Relaxed structures from a DFT study of MoHCp2 adsorbed on Si-terminated hexagonal MoSi2(10-11)

They can include metastable forms and reference structures, such as a clean host or a free molecule. Learned potentials proposed many of the starting structures, and made any amorphous part.

A slab (C10H11Mo31Si70), relaxed in rev-vdW-DF2 with the first 45 atoms held:
122
Lattice="13.8718 0 0 -5.2924 12.8226 0 0 0 25" pbc="T T F"
Si 7.802 1.327 6.018
Si 2.546 1.763 6
Si 3.97 3.891 6.018
Si -1.287 4.328 6
Si 0.137 6.456 6.018
Si 8.752 6.892 6
Si -3.696 9.02 6.018
Si 4.919 9.457 6
Si 6.343 11.585 6.018
Si 1.086 12.021 6
Si 11.927 1.24 6.596
Si 8.094 3.804 6.596
Si 4.261 6.369 6.596
Si 0.429 8.933 6.596
Si -3.404 11.498 6.596
Si 5.538 2.025 7.139
Mo 0.258 2.458 7.148
Si 1.705 4.59 7.139
Mo 10.297 5.023 7.148
Si -2.128 7.154 7.139
Mo 6.464 7.587 7.148
Si 7.911 9.719 7.139
Mo 2.631 10.152 7.148
Si 4.079 12.283 7.139
Mo -1.202 12.716 7.148
Mo 9.633 1.958 7.717
Mo 5.8 4.523 7.717
Mo 1.968 7.087 7.717
Mo -1.865 9.652 7.717
Mo 8.174 12.216 7.717
Mo 7.054 0.176 8.287
Si 1.803 0.589 8.296
Mo 3.221 2.74 8.287
Si 11.842 3.153 8.296
Mo -0.612 5.305 8.287
Si 8.009 5.718 8.296
Mo 9.427 7.869 8.287
Si 4.176 8.282 8.296
Mo 5.594 10.434 8.287
Si 0.343 10.847 8.296
Si 11.172 0.112 8.839
Si 7.34 2.676 8.839
Si 3.507 5.241 8.839
Si -0.326 7.805 8.839
Si -4.159 10.37 8.839
Si 4.675 0.869 9.422
Si 13.311 1.325 9.373
Si 0.862 3.43 9.422
Si 9.477 3.89 9.372
Si 10.876 6.015 9.414
Si 5.652 6.459 9.39
Si 7.055 8.576 9.436
Si 1.804 9.017 9.373
Si 3.213 11.132 9.426
Si -2.023 11.582 9.376
Si 8.805 0.769 10.034
Si 4.991 3.339 10.076
Si 1.128 5.896 10.075
Si -2.706 8.466 10.082
Si 7.346 11.058 10.053
Mo 11.016 1.95 10.484
Mo 3.355 7.077 10.505
Mo -0.5 9.651 10.475
Mo -4.32 12.225 10.47
Si 2.421 1.548 10.604
Si -1.397 4.102 10.571
Mo 7.191 4.545 10.553
Si 4.762 9.26 10.607
Si 0.933 11.804 10.589
Si 8.573 6.672 10.686
Mo 6.536 1.465 11.12
Mo 2.719 4.044 11.136
Mo -1.149 6.593 11.153
Mo 8.913 9.195 11.152
Mo 5.071 11.766 11.152
Mo 0.089 2.211 11.61
Mo 10.161 4.743 11.596
Mo 2.43 9.924 11.612
Mo -1.401 12.476 11.608
Mo 6.209 7.428 11.676
Si 8.773 2.553 11.837
Si 4.976 5.212 11.83
Si 1.019 7.865 11.837
Si -2.768 10.392 11.811
Si 12.564 0.145 11.852
Si 10.443 7.235 12.221
Si 6.596 9.932 12.162
Si 2.744 12.407 12.211
Si 4.247 2.14 12.25
Si 0.358 4.681 12.257
Si 1.661 0.339 12.794
Si 11.749 2.915 12.816
Si 2.497 5.997 12.752
Si 3.828 8.108 12.807
Si -1.262 8.675 12.841
Si 0.19 10.644 12.837
Si 8.776 11.25 12.835
Si 10.26 0.968 12.876
Si 6.415 3.249 12.907
Si 8.209 4.71 13.041
C 7.062 7.18 13.737
H 7.788 7.98 13.893
Mo 4.243 4.138 14.084
C 5.645 7.462 14.082
H 3.264 5.625 14.159
C 7.449 5.858 14.371
H 1.607 2.628 14.459
H 5.481 8.434 14.574
H 3.843 1.109 14.685
C 5.175 6.293 14.917
C 2.499 2.886 15.027
C 3.701 2.102 15.104
C 6.21 5.354 15.056
H 8.238 5.997 15.134
H 4.429 6.497 15.686
C 4.623 2.788 15.947
C 2.67 4.028 15.852
H 6.337 4.705 15.919
H 1.933 4.812 16.016
H 5.614 2.438 16.223
C 3.976 3.974 16.408
H 4.406 4.712 17.081

A slab (C10H11Mo31Si70), relaxed in rev-vdW-DF2 with the first 45 atoms held:
122
Lattice="13.8718 0 0 -5.2924 12.8226 0 0 0 25" pbc="T T F"
Si 7.802 1.327 6.018
Si 2.546 1.763 6
Si 3.97 3.891 6.018
Si -1.287 4.328 6
Si 0.137 6.456 6.018
Si 8.752 6.892 6
Si -3.696 9.02 6.018
Si 4.919 9.457 6
Si 6.343 11.585 6.018
Si 1.086 12.021 6
Si 11.927 1.24 6.596
Si 8.094 3.804 6.596
Si 4.261 6.369 6.596
Si 0.429 8.933 6.596
Si -3.404 11.498 6.596
Si 5.538 2.025 7.139
Mo 0.258 2.458 7.148
Si 1.705 4.59 7.139
Mo 10.297 5.023 7.148
Si -2.128 7.154 7.139
Mo 6.464 7.587 7.148
Si 7.911 9.719 7.139
Mo 2.631 10.152 7.148
Si 4.079 12.283 7.139
Mo -1.202 12.716 7.148
Mo 9.633 1.958 7.717
Mo 5.8 4.523 7.717
Mo 1.968 7.087 7.717
Mo -1.865 9.652 7.717
Mo 8.174 12.216 7.717
Mo 7.054 0.176 8.287
Si 1.803 0.589 8.296
Mo 3.221 2.74 8.287
Si 11.842 3.153 8.296
Mo -0.612 5.305 8.287
Si 8.009 5.718 8.296
Mo 9.427 7.869 8.287
Si 4.176 8.282 8.296
Mo 5.594 10.434 8.287
Si 0.343 10.847 8.296
Si 11.172 0.112 8.839
Si 7.34 2.676 8.839
Si 3.507 5.241 8.839
Si -0.326 7.805 8.839
Si -4.159 10.37 8.839
Si 4.688 0.886 9.419
Si 13.304 1.317 9.379
Si 0.838 3.443 9.427
Si 9.477 3.886 9.383
Si 10.872 6.007 9.434
Si 5.645 6.452 9.371
Si 7.059 8.564 9.419
Si 1.805 9.014 9.371
Si 3.242 11.127 9.415
Si -2.022 11.577 9.382
Si 8.8 0.779 10.083
Si 4.96 3.354 10.084
Si 1.135 5.905 10.069
Si -2.699 8.459 10.11
Si 7.349 11.048 10.068
Mo 11.005 1.959 10.477
Mo 7.175 4.521 10.474
Mo 3.35 7.08 10.473
Si 0.967 11.837 10.507
Mo -4.297 12.206 10.519
Si 2.41 1.578 10.551
Si -1.445 4.102 10.584
Si 8.643 6.687 10.627
Si 4.771 9.243 10.575
Mo -0.476 9.647 10.592
Mo -1.141 6.574 11.129
Mo 8.918 9.188 11.128
Mo 6.535 1.496 11.171
Mo 2.684 4.059 11.184
Mo 5.079 11.741 11.174
Mo 0.069 2.216 11.612
Mo 10.093 4.782 11.62
Mo 6.279 7.335 11.598
Mo 2.465 9.919 11.577
Mo -1.354 12.504 11.591
Si 8.736 2.695 11.826
Si 4.887 5.27 11.837
Si 1.095 7.787 11.787
Si 12.601 0.112 11.899
Si -2.684 10.392 11.966
Si 4.185 2.143 12.226
Si 0.338 4.699 12.223
Si 6.57 9.818 12.171
Si 2.715 12.357 12.234
Si 10.407 7.229 12.448
Si 1.723 0.529 12.754
Si 10.271 0.971 12.827
Si 11.697 2.956 12.832
Si 6.391 3.564 12.829
Si 7.87 5.469 12.799
Si 2.576 6.149 12.848
Si 4.05 8.084 12.814
Si -1.334 8.454 12.801
Si 0.339 10.936 12.786
Si 8.79 11.089 12.802
Mo 10.037 9.217 14.073
H 7.339 7.772 14.232
H -3.042 10.734 14.152
C -0.461 8.776 14.449
C 0.327 10.095 14.57
H 1.403 9.935 14.743
H 0.135 7.913 14.789
C 8.032 8.293 14.886
H 7.24 10.39 14.883
C 7.997 9.679 15.206
C -1.734 8.975 15.277
H 9.357 6.635 15.624
C 9.1 7.692 15.619
C -0.357 10.831 15.662
H -1.966 8.057 15.823
C 9.057 9.948 16.121
C -1.485 10.202 16.055
H 0.003 11.784 16.054
C 9.697 8.716 16.403
H 9.293 10.917 16.554
H -2.159 10.59 16.82
H -3.368 8.584 17.114

A slab (C10H11Mo31Si70), relaxed in rev-vdW-DF2 with the first 45 atoms held:
122
Lattice="13.8718 0 0 -5.2924 12.8226 0 0 0 25" pbc="T T F"
Si 7.802 1.327 6.018
Si 2.546 1.763 6
Si 3.97 3.891 6.018
Si -1.287 4.328 6
Si 0.137 6.456 6.018
Si 8.752 6.892 6
Si -3.696 9.02 6.018
Si 4.919 9.457 6
Si 6.343 11.585 6.018
Si 1.086 12.021 6
Si 11.927 1.24 6.596
Si 8.094 3.804 6.596
Si 4.261 6.369 6.596
Si 0.429 8.933 6.596
Si -3.404 11.498 6.596
Si 5.538 2.025 7.139
Mo 0.258 2.458 7.148
Si 1.705 4.59 7.139
Mo 10.297 5.023 7.148
Si -2.128 7.154 7.139
Mo 6.464 7.587 7.148
Si 7.911 9.719 7.139
Mo 2.631 10.152 7.148
Si 4.079 12.283 7.139
Mo -1.202 12.716 7.148
Mo 9.633 1.958 7.717
Mo 5.8 4.523 7.717
Mo 1.968 7.087 7.717
Mo -1.865 9.652 7.717
Mo 8.174 12.216 7.717
Mo 7.054 0.176 8.287
Si 1.803 0.589 8.296
Mo 3.221 2.74 8.287
Si 11.842 3.153 8.296
Mo -0.612 5.305 8.287
Si 8.009 5.718 8.296
Mo 9.427 7.869 8.287
Si 4.176 8.282 8.296
Mo 5.594 10.434 8.287
Si 0.343 10.847 8.296
Si 11.172 0.112 8.839
Si 7.34 2.676 8.839
Si 3.507 5.241 8.839
Si -0.326 7.805 8.839
Si -4.159 10.37 8.839
Si 4.677 0.886 9.423
Si 13.312 1.33 9.363
Si 0.846 3.442 9.427
Si 9.473 3.894 9.37
Si 10.878 6.008 9.43
Si 5.649 6.447 9.357
Si 7.072 8.541 9.435
Si 1.807 9.014 9.386
Si 3.237 11.123 9.408
Si -2.03 11.571 9.387
Si 8.803 0.786 10.065
Si 4.965 3.348 10.072
Si 1.146 5.903 10.058
Si -2.72 8.471 10.126
Si 7.348 11.009 10.102
Mo 11.006 1.965 10.466
Mo 7.179 4.514 10.474
Mo 3.355 7.089 10.476
Mo -0.478 9.64 10.54
Si 0.973 11.84 10.501
Mo -4.33 12.215 10.515
Si 2.401 1.552 10.596
Si -1.441 4.107 10.58
Si 8.646 6.688 10.624
Si 4.783 9.241 10.601
Mo -1.117 6.582 11.121
Mo 5.068 11.757 11.123
Mo 6.548 1.494 11.177
Mo 2.689 4.049 11.176
Mo 8.884 9.202 11.258
Mo 0.07 2.22 11.618
Mo 10.091 4.766 11.605
Mo 6.264 7.298 11.574
Mo 2.458 9.912 11.625
Mo -1.359 12.507 11.594
Si 12.511 0.188 11.69
Si 8.737 2.694 11.821
Si 4.897 5.232 11.822
Si 1.121 7.772 11.789
Si -2.656 10.394 11.996
Si 4.214 2.143 12.225
Si 0.349 4.694 12.214
Si 2.772 12.407 12.218
Si 6.535 9.738 12.275
Si 10.473 7.141 12.425
Si -1.27 8.507 12.749
Si 0.363 10.946 12.687
Si 10.288 0.966 12.822
Si 11.699 2.964 12.829
Si 6.416 3.558 12.839
Si 7.877 5.492 12.822
Si 2.605 6.11 12.842
Si 4.074 8.031 12.812
Si 1.722 0.474 12.852
Si 9.017 11.21 12.921
H 8.68 8.693 12.98
Mo -3.585 9.073 14.009
C 6.558 10.265 14.189
C 7.694 11.283 14.311
H 5.539 10.637 14.372
C -0.883 8.547 14.608
H -1.863 6.458 14.703
H 7.415 12.28 14.674
C -1.946 7.514 14.965
H 0.138 8.367 15.002
C 6.953 9.137 15.032
H -1.266 10.799 14.972
C -1.64 9.783 15.089
C 8.776 10.572 15.123
H 6.321 8.262 15.194
C 8.207 9.313 15.575
H -4.472 11.206 15.753
C -2.81 8.01 15.96
C -2.603 9.414 16.066
H 8.617 8.664 16.344
H 10.353 7.408 16.526
H -3.096 10.074 16.774

A slab (C10H11Mo31Si70), relaxed in rev-vdW-DF2 with the first 45 atoms held:
122
Lattice="13.8718 0 0 -5.2924 12.8226 0 0 0 25" pbc="T T F"
Si 7.802 1.327 6.018
Si 2.546 1.763 6
Si 3.97 3.891 6.018
Si -1.287 4.328 6
Si 0.137 6.456 6.018
Si 8.752 6.892 6
Si -3.696 9.02 6.018
Si 4.919 9.457 6
Si 6.343 11.585 6.018
Si 1.086 12.021 6
Si 11.927 1.24 6.596
Si 8.094 3.804 6.596
Si 4.261 6.369 6.596
Si 0.429 8.933 6.596
Si -3.404 11.498 6.596
Si 5.538 2.025 7.139
Mo 0.258 2.458 7.148
Si 1.705 4.59 7.139
Mo 10.297 5.023 7.148
Si -2.128 7.154 7.139
Mo 6.464 7.587 7.148
Si 7.911 9.719 7.139
Mo 2.631 10.152 7.148
Si 4.079 12.283 7.139
Mo -1.202 12.716 7.148
Mo 9.633 1.958 7.717
Mo 5.8 4.523 7.717
Mo 1.968 7.087 7.717
Mo -1.865 9.652 7.717
Mo 8.174 12.216 7.717
Mo 7.054 0.176 8.287
Si 1.803 0.589 8.296
Mo 3.221 2.74 8.287
Si 11.842 3.153 8.296
Mo -0.612 5.305 8.287
Si 8.009 5.718 8.296
Mo 9.427 7.869 8.287
Si 4.176 8.282 8.296
Mo 5.594 10.434 8.287
Si 0.343 10.847 8.296
Si 11.172 0.112 8.839
Si 7.34 2.676 8.839
Si 3.507 5.241 8.839
Si -0.326 7.805 8.839
Si -4.159 10.37 8.839
Si 4.693 0.875 9.425
Si 13.309 1.33 9.366
Si 0.846 3.445 9.428
Si 9.473 3.894 9.367
Si 10.891 6.006 9.431
Si 5.641 6.447 9.363
Si 7.07 8.539 9.436
Si 1.805 9.018 9.371
Si 3.212 11.128 9.412
Si -2.031 11.583 9.372
Si 8.797 0.78 10.07
Si 4.964 3.342 10.075
Si 1.136 5.913 10.079
Si -2.723 8.47 10.128
Si 7.336 10.998 10.133
Mo 11.007 1.966 10.463
Mo 7.176 4.514 10.475
Mo 3.347 7.094 10.47
Mo -0.497 9.666 10.461
Mo -4.325 12.187 10.533
Si 2.405 1.544 10.593
Si -1.432 4.121 10.587
Si 8.636 6.677 10.623
Si 4.787 9.238 10.601
Si 0.949 11.803 10.602
Mo 5.058 11.762 11.112
Mo 6.542 1.489 11.178
Mo 2.689 4.043 11.167
Mo -1.103 6.625 11.16
Mo 8.883 9.176 11.296
Mo 0.072 2.217 11.618
Mo 10.099 4.763 11.597
Mo 6.261 7.295 11.584
Mo 2.455 9.91 11.609
Mo -1.351 12.494 11.585
Si 12.51 0.184 11.7
Si 8.731 2.695 11.81
Si 4.89 5.231 11.828
Si 1.086 7.83 11.838
Si -2.717 10.454 11.949
Si 4.211 2.13 12.222
Si 0.363 4.686 12.236
Si 2.747 12.382 12.222
Si 6.508 9.727 12.303
Si 10.486 7.144 12.351
Si -1.258 8.69 12.739
Si 10.268 0.975 12.801
Si 11.699 2.961 12.827
Si 6.422 3.557 12.833
Si 7.885 5.493 12.826
Si 2.593 6.101 12.822
Si 4.059 8.032 12.806
Si 0.22 10.618 12.841
Si 1.741 0.429 12.854
Si 9.015 11.152 12.949
H 8.805 8.522 13.097
Mo -3.492 8.915 14.061
C 6.371 10.484 14.097
H 5.48 11.123 14.143
C 7.698 11.234 14.31
H 11.381 6.015 14.666
H 7.578 12.224 14.777
H -0.585 7.902 14.943
C -2.62 6.984 15.144
C 6.398 9.408 15.121
C -1.625 8.005 15.249
C 8.568 10.284 15.155
H 5.537 8.779 15.351
C 7.619 9.294 15.688
H 9.22 10.829 15.843
C 10.111 7.419 15.871
H 9.19 6.854 15.987
C -2.152 9.086 16.02
H -1.626 9.996 16.294
H 7.849 8.553 16.45
C -3.453 8.694 16.429
H 9.777 9.27 17.084
